Relaxed point defects in BeMg3Te4 (P-43m)

Each is one defect in a periodic cell, named by the atoms that it adds and removes. Nearby atoms may have rearranged, and its site needn't be the most stable one. Unless it was free, the lattice is the bulk crystal's, which may come from another functional.

One Te vacancy (Be6Mg18Te23, charge +2), relaxed in r2SCAN:
47
Lattice="-6.2651 -6.2651 6.2651 -6.2651 6.2651 6.2651 -6.2651 0 -12.5302" pbc="T T T"
Te -7.729 1.404 -7.735
Mg -9.013 -2.759 -6.592
Be -6.216 0.052 -6.24
Mg -9.443 3.073 -6.247
Te -7.628 -1.374 -4.754
Te -11.087 1.391 -4.823
Te -4.798 1.48 -4.839
Mg -3.165 -0.014 -3.171
Mg -12.505 3.073 -3.174
Mg -9.373 0.049 -3.114
Mg -12.854 -2.761 -2.753
Te -13.983 1.404 -1.45
Te -11.127 4.809 -1.466
Te -11.014 -1.371 -1.372
Te -4.803 -1.423 -1.432
Te -7.708 1.484 -1.445
Be -6.28 0.002 -0.011
Mg -9.41 3.119 0.024
Mg -9.366 -3.109 0.052
Be -12.486 0.052 0.06
Te -13.994 -1.458 1.398
Te -4.845 1.443 1.425
Te -7.724 4.823 1.434
Te -7.691 -1.433 1.466
Te -11.071 1.46 1.49
Mg -6.26 -3.171 3.084
Mg -12.509 -3.142 3.121
Mg -3.203 0.014 3.082
Mg -6.302 3.097 3.088
Mg -9.382 -0.013 3.151
Mg -12.465 3.149 3.157
Mg -15.275 -0.349 3.516
Te -7.73 -4.828 4.797
Te -4.848 -1.482 4.81
Te -11.091 -1.447 4.808
Te -7.701 1.436 4.828
Te -4.813 4.782 4.788
Te -13.914 1.516 4.876
Be -6.687 5.833 5.846
Mg -9.428 3.096 6.238
Mg -9.455 -3.165 6.251
Be -12.507 -0.014 6.283
Be -6.269 0.002 6.261
Te -7.723 -1.485 7.677
Te -11.078 1.43 7.702
Te -7.737 4.784 7.725
Mg -9.426 0.006 9.348

One Te vacancy (Be6Mg18Te23, charge -2), relaxed in r2SCAN:
47
Lattice="-6.2651 -6.2651 6.2651 -6.2651 6.2651 6.2651 -6.2651 0 -12.5302" pbc="T T T"
Mg -9.435 -0.11 -9.224
Te -7.631 1.538 -7.905
Te -11.018 -1.655 -7.48
Be -6.264 0.089 -6.419
Mg -9.33 3.173 -6.328
Be -12.502 -0.107 -6.169
Mg -9.418 -3.462 -5.642
Te -7.64 -1.348 -4.882
Te -4.845 1.528 -4.881
Te -11.036 1.476 -4.822
Te -13.849 -1.608 -4.7
Mg -12.348 -4.271 -4.266
Mg -6.325 -3.1 -3.158
Mg -3.237 0.018 -3.208
Mg -9.389 -0.037 -3.109
Mg -12.528 3.164 -3.121
Mg -15.553 -0.083 -3.023
Te -10.996 5.025 -1.67
Te -11.107 -1.473 -1.513
Te -4.831 -1.449 -1.43
Te -13.972 1.516 -1.364
Te -7.696 1.487 -1.436
Te -17.411 -1.323 -1.297
Mg -9.396 -3.033 -0.05
Be -12.463 -0.015 -0.057
Mg -9.44 3.247 -0.117
Be -6.248 0.041 0.051
Be -0.263 0.173 0.206
Te -11.043 1.524 1.425
Te -1.608 -1.542 1.489
Te -7.666 -1.44 1.502
Te -14.007 -1.345 1.458
Te -7.734 4.786 1.478
Te -4.795 1.45 1.556
Mg -15.707 0.615 2.78
Mg -12.563 -3.07 3.103
Mg -9.387 0.044 3.131
Mg -6.24 -3.161 3.222
Mg -6.234 3.184 3.248
Te -7.878 -4.809 4.749
Te -11.083 -1.422 4.833
Te -7.676 1.396 4.874
Te -13.933 1.474 4.884
Mg -9.392 -3.09 6.324
Be -12.541 0.007 6.323
Mg -9.463 3.04 6.282
Te -11.054 1.365 7.814

One Te vacancy (Be6Mg18Te23, charge -1, atomic moments summing to 0.3 μB), relaxed in r2SCAN:
47
Lattice="-6.2651 -6.2651 6.2651 -6.2651 6.2651 6.2651 -6.2651 0 -12.5302" pbc="T T T"
Mg -9.434 -0.07 -9.248
Te -7.608 1.517 -7.889
Te -11.021 -1.622 -7.525
Be -6.268 0.048 -6.372
Mg -9.327 3.154 -6.318
Be -12.498 -0.094 -6.186
Mg -9.48 -3.411 -5.779
Te -7.684 -1.402 -4.853
Te -4.854 1.513 -4.853
Te -11.035 1.464 -4.82
Te -13.847 -1.618 -4.723
Mg -12.257 -4.093 -4.081
Mg -3.205 0.037 -3.167
Mg -6.268 -3.091 -3.144
Mg -15.563 -0.078 -3.065
Mg -9.407 -0.048 -3.086
Mg -12.51 3.144 -3.103
Te -11.007 4.984 -1.612
Te -11.148 -1.503 -1.531
Te -4.812 -1.431 -1.415
Te -14.001 1.502 -1.37
Te -7.705 1.47 -1.433
Te -17.394 -1.339 -1.32
Be -12.481 -0.027 -0.059
Mg -9.414 3.225 -0.078
Mg -9.427 -3.041 -0.049
Be -6.26 0.035 0.051
Be -0.198 0.068 0.089
Te -11.05 1.504 1.415
Te -1.53 -1.484 1.503
Te -7.686 -1.449 1.491
Te -14.032 -1.344 1.462
Te -4.81 1.459 1.548
Te -7.728 4.828 1.475
Mg -15.764 0.477 2.854
Mg -12.583 -3.077 3.115
Mg -9.389 0.043 3.129
Mg -6.23 -3.147 3.186
Mg -6.265 3.183 3.226
Te -7.809 -4.787 4.808
Te -11.097 -1.417 4.818
Te -13.969 1.495 4.831
Te -7.679 1.406 4.877
Mg -9.426 -3.077 6.318
Be -12.547 0.027 6.28
Mg -9.422 3.087 6.285
Te -11.047 1.388 7.778

One Te vacancy (Be6Mg18Te23, charge -3, atomic moments summing to 0.2 μB), loosely relaxed in r2SCAN:
47
Lattice="-6.2651 -6.2651 6.2651 -6.2651 6.2651 6.2651 -6.2651 0 -12.5302" pbc="T T T"
Mg -9.425 -0.092 -9.225
Te -7.66 1.564 -7.889
Te -11.012 -1.639 -7.505
Be -6.26 0.115 -6.432
Mg -9.335 3.176 -6.306
Be -12.503 -0.116 -6.177
Be -12.708 -6.048 -6.083
Mg -9.376 -3.514 -5.658
Te -7.648 -1.305 -4.908
Te -4.838 1.546 -4.891
Te -11.049 1.479 -4.829
Te -13.826 -1.631 -4.704
Mg -12.181 -4.363 -4.149
Mg -6.414 -3.127 -3.205
Mg -3.251 0.017 -3.212
Mg -9.398 -0.026 -3.118
Mg -12.513 3.174 -3.126
Mg -15.525 -0.103 -3.04
Te -10.993 4.985 -1.627
Te -4.862 -1.472 -1.462
Te -11.114 -1.442 -1.502
Te -13.946 1.51 -1.416
Te -7.693 1.49 -1.442
Te -17.402 -1.338 -1.328
Mg -9.408 -3.046 -0.093
Mg -9.473 3.206 -0.099
Be -12.481 -0.003 -0.045
Be -6.253 0.035 0.031
Te -1.584 -1.51 1.472
Te -7.682 -1.442 1.49
Te -14.057 -1.3 1.485
Te -4.799 1.438 1.535
Te -11.063 1.502 1.457
Te -7.745 4.768 1.485
Mg -15.795 0.747 2.861
Mg -12.587 -3.051 3.075
Mg -9.399 0.032 3.145
Mg -6.246 -3.151 3.223
Mg -6.23 3.166 3.239
Te -7.877 -4.819 4.737
Te -11.082 -1.444 4.847
Te -7.69 1.399 4.877
Te -13.911 1.461 4.917
Mg -9.371 -3.107 6.328
Be -12.533 -0.005 6.343
Mg -9.466 3.063 6.29
Te -11.045 1.365 7.823

One Mg vacancy (Be6Mg17Te24, charge -2), relaxed in r2SCAN:
47
Lattice="-6.2651 -6.2651 6.2651 -6.2651 6.2651 6.2651 -6.2651 0 -12.5302" pbc="T T T"
Mg -9.298 0.049 -9.322
Te -7.585 1.5 -7.769
Te -11.062 -1.43 -7.73
Be -6.363 0.017 -6.285
Mg -9.299 3.061 -6.323
Mg -9.493 -3.204 -6.207
Te -11.207 -4.765 -4.763
Te -13.849 -1.49 -4.771
Te -7.775 -1.462 -4.795
Te -4.823 1.444 -4.808
Te -11.065 1.474 -4.832
Mg -15.555 -0.062 -3.193
Mg -6.312 -3.127 -3.13
Mg -9.506 -0.061 -3.073
Mg -3.129 0.021 -3.132
Mg -12.531 3.122 -3.133
Mg -6.279 3.139 -3.144
Te -17.283 -1.462 -1.468
Te -11.21 -1.49 -1.492
Te -4.821 -1.45 -1.45
Te -7.725 1.439 -1.455
Te -13.995 1.472 -1.434
Te -11.092 4.81 -1.44
Mg -9.5 -3.061 -0.066
Be -18.697 0.017 0.019
Be -12.489 -0.025 -0.034
Be -6.257 0.02 0.013
Mg -9.407 3.134 -0.01
Te -7.721 -1.457 1.437
Te -4.767 1.45 1.444
Te -7.706 4.813 1.449
Te -13.995 -1.433 1.466
Te -11.083 1.469 1.472
Mg -6.246 -3.123 3.14
Mg -15.762 0.047 3.054
Mg -9.395 0.007 3.133
Mg -6.214 3.138 3.129
Te -7.701 -4.818 4.805
Te -11.076 -1.455 4.825
Te -14.028 1.45 4.817
Te -7.707 1.469 4.794
Be -12.54 0.02 6.249
Mg -9.295 -3.059 6.327
Be -6.305 -0.026 6.299
Mg -9.388 3.132 6.273
Te -11.07 1.437 7.716
Te -7.705 4.809 7.702

One Mg vacancy (Be6Mg17Te24, charge -1, atomic moments summing to 0.6 μB), relaxed in r2SCAN:
47
Lattice="-6.2651 -6.2651 6.2651 -6.2651 6.2651 6.2651 -6.2651 0 -12.5302" pbc="T T T"
Mg -9.283 0.056 -9.375
Te -7.553 1.501 -7.763
Be -12.515 -0.001 -6.26
Be -6.312 0.007 -6.267
Mg -9.291 3.103 -6.317
Mg -9.505 -3.163 -6.214
Te -11.243 -4.762 -4.765
Te -13.813 -1.475 -4.784
Te -7.769 -1.453 -4.808
Te -4.828 1.448 -4.795
Te -11.045 1.483 -4.844
Mg -15.557 -0.054 -3.166
Mg -6.305 -3.132 -3.133
Mg -9.505 -0.058 -3.1
Mg -3.129 0.012 -3.131
Mg -12.53 3.122 -3.131
Mg -6.287 3.14 -3.122
Te -17.289 -1.453 -1.458
Te -11.255 -1.48 -1.483
Te -4.823 -1.454 -1.455
Te -7.741 1.422 -1.454
Te -14.013 1.482 -1.42
Te -11.091 4.799 -1.425
Mg -9.503 -3.094 -0.059
Be -18.741 0.006 0.004
Be -12.546 -0.003 -0.003
Be -6.261 0.008 0.004
Mg -9.399 3.124 0.002
Te -7.731 -1.462 1.421
Te -4.773 1.451 1.442
Te -14.015 -1.415 1.492
Te -11.087 1.452 1.463
Te -7.707 4.811 1.452
Mg -6.238 -3.122 3.118
Mg -9.394 -0.005 3.134
Mg -15.779 0.055 3.105
Mg -6.22 3.137 3.13
Te -7.691 -4.815 4.795
Te -11.064 -1.462 4.84
Te -4.78 -1.409 4.773
Te -14.022 1.45 4.818
Te -7.699 1.455 4.801
Mg -9.29 -3.095 6.32
Be -12.536 0.007 6.257
Mg -9.396 3.122 6.26
Te -11.056 1.418 7.715
Te -7.703 4.798 7.691

One Be vacancy (Be5Mg18Te24, charge -1, atomic moments summing to 0.6 μB), relaxed in r2SCAN:
47
Lattice="-6.2651 -6.2651 6.2651 -6.2651 6.2651 6.2651 -6.2651 0 -12.5302" pbc="T T T"
Te -7.724 1.438 -7.724
Be -6.275 -0.003 -6.298
Mg -9.398 3.164 -6.313
Mg -9.409 -3.169 -6.248
Te -4.837 1.45 -4.853
Te -13.949 -1.47 -4.843
Te -7.714 -1.447 -4.832
Te -11.082 1.474 -4.83
Te -11.005 -4.804 -4.735
Mg -9.413 0.005 -3.16
Mg -3.15 0.03 -3.16
Mg -12.501 -3.161 -3.141
Mg -6.271 -3.128 -3.133
Mg -15.625 -0.059 -3.149
Mg -12.559 3.15 -3.142
Te -17.282 -1.448 -1.506
Te -11.085 -1.436 -1.451
Te -4.818 -1.449 -1.463
Te -7.717 1.447 -1.47
Te -11.073 4.807 -1.451
Te -13.967 1.438 -1.448
Mg -9.397 -3.121 -0.004
Be -12.529 0.006 0.011
Be -6.26 0.003 -0.016
Mg -9.392 3.133 -0.002
Te -7.703 -1.442 1.442
Te -4.825 1.443 1.435
Te -7.712 4.811 1.446
Te -1.528 -1.464 1.529
Te -13.969 -1.449 1.455
Te -11.069 1.448 1.462
Mg -6.288 -3.167 3.136
Mg -12.515 -3.127 3.126
Mg -6.212 3.161 3.139
Mg -15.636 0.028 3.155
Mg -9.373 0.003 3.151
Mg -3.175 -0.034 3.153
Te -7.788 -4.805 4.738
Te -4.842 -1.472 4.839
Te -11.076 -1.443 4.825
Te -13.953 1.453 4.847
Te -7.701 1.473 4.819
Mg -9.382 -3.163 6.236
Be -12.514 0.001 6.291
Be -6.263 0.006 6.264
Mg -9.392 3.155 6.293
Te -11.061 1.435 7.722

One interstitial Te atom (Be6Mg18Te25, charge -2), relaxed in r2SCAN:
49
Lattice="-6.2651 -6.2651 6.2651 -6.2651 6.2651 6.2651 -6.2651 0 -12.5302" pbc="T T T"
Mg -9.328 -0.041 -9.37
Te -7.648 1.618 -7.878
Te -11.087 -1.452 -7.69
Be -6.104 0.237 -6.481
Be -12.53 0.003 -6.25
Mg -9.341 3.12 -6.224
Mg -9.47 -3.042 -6.001
Te -11.383 -5.083 -5.118
Te -7.469 -1.089 -5.097
Te -13.905 -1.458 -4.773
Te -11.057 1.42 -4.792
Mg -3.247 -0.044 -3.289
Mg -12.235 -3.053 -3.175
Te -9.393 -3.132 -3.147
Mg -6.556 -3.054 -3.102
Mg -9.393 -0.202 -3.14
Mg -12.524 3.134 -3.115
Mg -15.548 -0.044 -2.979
Te -10.993 4.895 -1.57
Te -4.891 -1.459 -1.496
Te -7.734 1.421 -1.48
Te -14.076 1.625 -1.324
Te -11.316 -1.1 -1.181
Mg -9.319 -3.043 -0.277
Be -6.262 0.005 -0.018
Mg -9.453 3.12 -0.048
Be -12.684 0.224 0.205
Te -10.977 -4.634 1.319
Te -7.704 -1.453 1.417
Te -4.754 1.376 1.44
Te -7.718 4.644 1.516
Te -14.064 -1.371 1.564
Te -11.146 1.61 1.599
Mg -6.264 -3.166 3.131
Mg -12.533 -3.131 3.11
Mg -9.464 -0.044 3.1
Mg -15.665 0.289 3.128
Mg -6.263 2.957 3.133
Te -7.8 -4.929 4.668
Te -4.813 4.65 4.749
Te -7.775 1.372 4.823
Te -10.973 -1.6 4.867
Te -13.683 1.181 5.115
Be -6.438 6.035 6.073
Mg -9.542 3.03 6.22
Mg -9.257 -3.23 6.304
Be -12.365 -0.229 6.459
Te -7.828 4.658 7.66
Te -10.996 1.334 7.86

One interstitial Te atom (Be6Mg18Te25, charge -1, atomic moments summing to 0.6 μB), loosely relaxed in r2SCAN:
49
Lattice="-6.2651 -6.2651 6.2651 -6.2651 6.2651 6.2651 -6.2651 0 -12.5302" pbc="T T T"
Mg -9.34 -0.042 -9.38
Te -7.656 1.591 -7.856
Te -11.089 -1.447 -7.695
Be -6.115 0.254 -6.448
Mg -9.345 3.122 -6.239
Mg -9.473 -3.025 -6.029
Te -11.348 -5.058 -5.088
Te -7.481 -1.127 -5.077
Te -13.921 -1.443 -4.782
Te -11.067 1.436 -4.802
Mg -3.21 -0.042 -3.251
Mg -12.31 -3.059 -3.175
Te -9.454 -3.118 -3.113
Mg -6.536 -3.041 -3.103
Mg -9.391 -0.096 -3.149
Mg -12.539 3.132 -3.119
Mg -15.584 -0.034 -3.015
Te -4.883 -1.454 -1.495
Te -7.728 1.435 -1.474
Te -11.027 4.873 -1.534
Te -14.082 1.611 -1.338
Te -11.297 -1.145 -1.202
Mg -9.315 -3.061 -0.217
Be -6.255 0.003 -0.015
Mg -9.44 3.124 -0.032
Be -12.666 0.273 0.182
Te -10.974 -4.658 1.345
Te -7.7 -1.449 1.421
Te -4.76 1.378 1.437
Te -14.021 -1.373 1.519
Te -7.711 4.66 1.509
Te -11.139 1.604 1.591
Mg -6.263 -3.168 3.131
Mg -12.519 -3.133 3.113
Mg -9.452 -0.045 3.107
Mg -15.669 0.197 3.143
Mg -6.266 2.958 3.126
Te -7.751 -4.935 4.719
Te -4.806 4.649 4.741
Te -7.769 1.378 4.82
Te -10.969 -1.607 4.855
Te -13.697 1.204 5.071
Be -6.395 5.995 6.094
Mg -9.529 3.038 6.212
Mg -9.263 -3.234 6.309
Be -6.272 0.003 6.27
Be -12.378 -0.258 6.417
Te -7.815 4.665 7.665
Te -11.033 1.342 7.808

One interstitial Mg atom (Be6Mg19Te24, charge +2), loosely relaxed in r2SCAN:
49
Lattice="-6.2651 -6.2651 6.2651 -6.2651 6.2651 6.2651 -6.2651 0 -12.5302" pbc="T T T"
Te -7.68 1.402 -7.748
Mg -9.397 -2.943 -6.268
Mg -9.397 2.943 -6.272
Be -6.256 0.004 -6.237
Te -11.085 -4.786 -4.783
Te -7.694 -1.414 -4.784
Te -11.113 1.406 -4.789
Te -4.813 1.455 -4.825
Mg -12.473 3.233 -3.235
Mg -6.26 -3.125 -3.118
Mg -9.385 0.011 -3.105
Mg -3.141 -0.01 -3.136
Mg -12.587 -3.034 -3.036
Mg -6.182 3.021 -3.018
Te -4.828 -1.435 -1.462
Te -13.972 1.481 -1.485
Te -11.063 -1.435 -1.416
Te -7.73 1.435 -1.411
Te -11.114 4.775 -1.403
Mg -9.375 -3.122 0.04
Mg -15.661 -0.006 -0.003
Be -12.429 0.016 0.023
Be -6.266 -0.022 -0.003
Be -0.099 0.018 -0.024
Mg -9.385 3.124 0.033
Te -1.468 -1.436 1.407
Te -4.799 1.435 1.403
Te -7.708 4.83 1.449
Te -13.974 -1.492 1.487
Te -7.704 -1.438 1.454
Te -11.081 1.455 1.477
Mg -6.344 3.022 3.011
Mg -6.266 -3.124 3.11
Mg -9.385 -0.013 3.135
Mg -3.145 0.01 3.096
Mg -15.662 -0.009 3.325
Te -7.706 -4.808 4.785
Te -11.087 -1.434 4.812
Te -4.833 -1.414 4.776
Te -13.96 1.476 4.847
Te -7.713 1.457 4.818
Te -4.816 4.777 4.769
Mg -9.409 -3.14 6.227
Be -6.27 0.006 6.23
Mg -9.422 3.142 6.216
Be -12.531 -0.005 6.263
Te -7.677 -1.488 7.662
Te -11.097 1.472 7.678
Mg -9.394 -0.007 9.199

One interstitial Mg atom (Be6Mg19Te24, charge +1, atomic moments summing to 0.1 μB), relaxed in r2SCAN:
49
Lattice="-6.2651 -6.2651 6.2651 -6.2651 6.2651 6.2651 -6.2651 0 -12.5302" pbc="T T T"
Te -7.684 1.408 -7.737
Mg -9.394 -2.938 -6.272
Mg -9.399 2.988 -6.265
Be -6.255 -0.003 -6.242
Te -11.075 -4.763 -4.786
Te -7.688 -1.413 -4.78
Te -11.115 1.409 -4.798
Te -4.803 1.449 -4.815
Mg -12.463 3.258 -3.234
Mg -6.25 -3.123 -3.115
Mg -9.408 -0.011 -3.117
Mg -3.125 -0.006 -3.131
Mg -12.602 -3.007 -3.038
Mg -6.17 3.019 -3.009
Te -4.824 -1.427 -1.458
Te -13.981 1.492 -1.482
Te -11.069 -1.439 -1.407
Te -7.742 1.434 -1.417
Te -11.101 4.784 -1.399
Mg -9.374 -3.124 0.041
Mg -15.661 -0.065 0.002
Be -12.456 -0.017 0.028
Be -6.265 0.001 -0.004
Be -0.065 -0.009 -0.028
Mg -9.385 3.129 0.04
Te -7.702 -1.427 1.449
Te -1.459 -1.434 1.401
Te -4.786 1.431 1.407
Te -7.701 4.839 1.441
Te -13.934 -1.511 1.507
Te -11.088 1.459 1.469
Mg -6.35 3.019 3
Mg -6.275 -3.122 3.107
Mg -9.396 -0.004 3.126
Mg -3.124 -0.011 3.11
Mg -15.671 -0.038 3.276
Te -7.698 -4.805 4.791
Te -11.087 -1.422 4.817
Te -4.842 -1.413 4.775
Te -13.973 1.473 4.828
Te -7.719 1.454 4.809
Te -4.854 4.757 4.752
Mg -9.409 -3.137 6.217
Be -6.275 -0.004 6.237
Mg -9.418 3.142 6.217
Be -12.532 0.022 6.26
Te -7.701 -1.476 7.66
Te -11.089 1.474 7.69
Mg -9.395 -0.03 9.245

Te in place of one Mg atom (Be6Mg17Te25, charge +1, atomic moments summing to 0.6 μB), loosely relaxed in r2SCAN:
48
Lattice="-6.2651 -6.2651 6.2651 -6.2651 6.2651 6.2651 -6.2651 0 -12.5302" pbc="T T T"
Te -7.717 1.248 -7.525
Mg -9.435 -3.103 -6.285
Mg -9.371 3.165 -6.247
Be -6.203 -0.128 -6.124
Te -11.091 -5.006 -4.996
Te -4.825 1.436 -4.778
Te -11.055 1.474 -4.83
Te -7.749 -1.516 -4.746
Te -12.539 -3.099 -3.094
Mg -6.268 -3.141 -3.051
Mg -9.4 0.025 -3.133
Mg -3.131 -0.019 -3.13
Mg -12.533 3.127 -3.131
Mg -6.274 3.133 -3.105
Te -4.812 -1.439 -1.431
Te -7.717 1.435 -1.435
Te -14.013 1.47 -1.438
Te -11.093 4.775 -1.41
Te -11.089 -1.25 -1.234
Be -6.256 -0.005 -0.001
Mg -9.384 3.115 0.014
Mg -9.404 -3.154 0.05
Be -12.629 0.13 0.135
Te -7.714 -1.44 1.446
Te -4.782 1.448 1.422
Te -7.723 4.824 1.431
Te -14.005 -1.423 1.498
Te -11.087 1.492 1.504
Mg -6.255 -3.132 3.103
Mg -9.398 -0.008 3.134
Mg -3.099 -0.017 3.067
Mg -6.259 3.13 3.051
Mg -15.707 -0.017 3.188
Te -4.779 4.758 4.743
Te -7.701 -4.827 4.778
Te -11.084 -1.439 4.82
Te -4.793 -1.417 4.762
Te -14.019 1.443 4.836
Te -7.709 1.498 4.756
Be -6.174 0.13 6.128
Be -6.325 6.142 6.13
Mg -9.388 -3.149 6.215
Mg -9.414 3.116 6.249
Be -12.547 -0.006 6.264
Te -7.7 -1.254 7.504
Te -11.085 1.436 7.693
Te -7.705 4.777 7.678
Mg -9.396 0.024 9.384

Mg in place of one Te atom (Be6Mg19Te23, charge +4), relaxed in r2SCAN:
48
Lattice="-6.2651 -6.2651 6.2651 -6.2651 6.2651 6.2651 -6.2651 0 -12.5302" pbc="T T T"
Mg -6.238 0.018 -9.454
Te -7.744 1.462 -7.75
Mg -9.057 -2.802 -6.558
Be -6.192 0.053 -6.176
Mg -9.58 3.244 -6.166
Te -11.054 1.359 -4.879
Te -4.735 1.471 -4.898
Te -7.613 -1.371 -4.802
Mg -3.14 -0.008 -3.197
Mg -9.333 0.053 -3.15
Mg -12.514 2.889 -3.177
Mg -6.169 -3.062 -3.127
Mg -12.943 -2.501 -2.674
Te -7.641 1.477 -1.524
Te -11.056 4.775 -1.503
Te -4.772 -1.381 -1.448
Te -10.961 -1.314 -1.371
Te -14.011 1.375 -1.425
Mg -9.335 -3.072 0.03
Be -6.268 0.013 -0.032
Be -12.446 0.072 0.047
Mg -9.232 2.964 0.108
Te -13.933 -1.484 1.359
Te -7.687 -1.385 1.436
Te -4.871 1.483 1.393
Te -7.715 4.86 1.382
Te -11.074 1.496 1.474
Mg -6.322 3.127 3.049
Mg -12.416 -3.164 3.063
Mg -6.299 -3.127 3.051
Mg -9.374 0.012 3.124
Mg -3.398 0.007 3.093
Mg -14.913 -0.531 3.687
Te -7.763 -4.771 4.775
Te -4.883 -1.518 4.84
Te -11.108 -1.398 4.765
Te -7.681 1.461 4.803
Te -13.869 1.589 4.87
Be -6.732 5.879 5.726
Mg -9.552 2.984 6.097
Mg -9.502 -3.121 6.22
Be -6.293 0.004 6.235
Be -12.49 0.039 6.253
Te -7.753 -1.458 7.64
Te -11.104 1.455 7.717
Te -7.746 4.79 7.695
Mg -9.43 0.041 9.305
Te -11.112 -1.428 11.006

Mg in place of one Te atom (Be6Mg19Te23, charge -2), relaxed in r2SCAN:
48
Lattice="-6.2651 -6.2651 6.2651 -6.2651 6.2651 6.2651 -6.2651 0 -12.5302" pbc="T T T"
Mg -9.424 -0.113 -9.331
Te -7.895 1.472 -7.631
Te -10.959 -1.662 -7.547
Be -6.28 0.072 -6.362
Be -12.459 -0.155 -6.204
Mg -9.442 3.247 -6.187
Mg -9.044 -3.527 -5.847
Mg -11.621 -4.62 -5.265
Te -4.887 1.567 -4.902
Te -7.592 -1.356 -4.826
Te -11.07 1.442 -4.807
Te -13.78 -1.674 -4.704
Mg -3.301 -0.02 -3.295
Mg -12.475 3.224 -3.181
Mg -6.327 -3.127 -3.113
Mg -15.543 -0.129 -3.128
Mg -9.365 -0.004 -3.149
Mg -12.083 -3.504 -2.706
Te -13.841 1.441 -1.568
Te -11.036 5.032 -1.627
Te -7.701 1.49 -1.458
Te -4.815 -1.475 -1.45
Te -11.003 -1.332 -1.317
Mg -9.495 3.222 -0.141
Mg -9.32 -3.089 0.015
Be -6.239 0.014 -0.012
Be -12.531 0.054 0.04
Te -7.762 4.74 1.441
Te -7.635 -1.43 1.503
Te -14.11 -1.232 1.514
Te -4.773 1.392 1.451
Te -11.06 1.531 1.471
Mg -15.888 0.93 2.914
Mg -12.626 -3.017 3.068
Mg -9.406 0.003 3.134
Mg -6.29 3.017 3.113
Mg -6.197 -3.175 3.189
Te -7.897 -4.861 4.607
Te -4.877 4.751 4.721
Te -11.063 -1.482 4.839
Te -7.68 1.331 4.867
Te -13.908 1.454 4.914
Be -6.495 6.159 6.017
Mg -9.322 -3.166 6.289
Be -12.521 -0.054 6.316
Mg -9.429 3.027 6.266
Te -7.802 4.761 7.649
Te -11.041 1.345 7.771

Mg in place of one Te atom (Be6Mg19Te23, charge +3, atomic moments summing to 0.2 μB), relaxed in r2SCAN:
48
Lattice="-6.2651 -6.2651 6.2651 -6.2651 6.2651 6.2651 -6.2651 0 -12.5302" pbc="T T T"
Mg -5.976 0.289 -9.736
Te -7.739 1.426 -7.754
Mg -9.123 -2.852 -6.477
Be -6.236 0.053 -6.207
Mg -9.485 3.166 -6.226
Te -11.065 1.388 -4.855
Te -4.786 1.482 -4.873
Te -7.638 -1.38 -4.774
Mg -3.162 0.001 -3.189
Mg -12.534 2.959 -3.165
Mg -9.362 0.049 -3.117
Mg -12.647 -2.827 -2.937
Te -7.665 1.473 -1.478
Te -11.112 4.811 -1.504
Te -11.011 -1.36 -1.386
Te -4.786 -1.398 -1.436
Te -14.014 1.4 -1.416
Mg -9.356 -3.084 0.03
Be -6.274 0.005 -0.008
Be -12.479 0.053 0.039
Mg -9.303 3.062 0.039
Te -13.96 -1.465 1.385
Te -4.854 1.466 1.421
Te -7.723 4.852 1.41
Te -1.482 -1.467 1.46
Te -7.693 -1.413 1.457
Te -11.068 1.493 1.451
Mg -6.281 -3.153 3.073
Mg -12.474 -3.137 3.108
Mg -9.383 0.014 3.127
Mg -3.328 -0.002 3.125
Mg -6.319 3.124 3.07
Mg -12.445 3.179 3.142
Mg -15.211 -0.256 3.458
Te -7.759 -4.794 4.788
Te -4.884 -1.51 4.85
Te -11.086 -1.419 4.788
Te -7.696 1.459 4.816
Te -4.84 4.81 4.778
Te -13.873 1.556 4.884
Be -6.695 5.887 5.798
Mg -9.47 -3.126 6.25
Mg -9.508 3.029 6.162
Be -12.488 0.004 6.27
Be -6.298 0.006 6.257
Te -7.73 -1.467 7.678
Te -11.078 1.43 7.73
Mg -9.409 0.003 9.358

Mg in place of one Te atom (Be6Mg19Te23, charge +1, atomic moments summing to 0.3 μB), relaxed in r2SCAN:
48
Lattice="-6.2651 -6.2651 6.2651 -6.2651 6.2651 6.2651 -6.2651 0 -12.5302" pbc="T T T"
Te -7.614 1.485 -7.928
Te -11.065 -1.595 -7.54
Be -6.266 0.038 -6.376
Mg -9.387 3.139 -6.305
Be -12.524 -0.041 -6.231
Mg -9.569 -3.323 -5.842
Te -7.705 -1.418 -4.89
Te -4.867 1.482 -4.892
Te -13.915 -1.5 -4.755
Te -11.055 1.447 -4.822
Mg -12.09 -5.813 -4.102
Mg -6.24 -3.032 -3.153
Mg -3.198 0.019 -3.202
Mg -12.166 -2.947 -3.145
Mg -15.626 -0.04 -3.066
Mg -9.309 0.048 -3.148
Mg -12.593 3.03 -3.112
Te -11.074 4.965 -1.693
Te -4.803 -1.416 -1.439
Te -10.973 -1.302 -1.351
Te -7.662 1.479 -1.446
Te -14.084 1.489 -1.311
Mg -9.406 3.177 -0.115
Mg -9.352 -3.094 0.05
Be -6.254 0.001 0.026
Be -12.541 0.075 0.038
Te -14.019 -1.383 1.439
Te -11.065 1.54 1.431
Te -7.766 4.809 1.412
Te -7.66 -1.447 1.507
Te -4.808 1.412 1.492
Mg -12.53 -3.086 3.122
Mg -9.399 0.018 3.115
Mg -15.476 0.364 3.075
Mg -6.329 3.09 3.091
Mg -6.241 -3.169 3.184
Mg -3.243 -0.109 3.209
Te -7.786 -4.851 4.797
Te -11.053 -1.451 4.828
Te -7.697 1.398 4.833
Te -4.868 4.753 4.79
Te -13.855 1.545 4.897
Be -6.569 5.981 6.036
Mg -9.539 2.97 6.184
Mg -9.399 -3.151 6.314
Be -12.507 -0.042 6.298
Te -7.881 4.65 7.718
Te -11.086 1.36 7.788
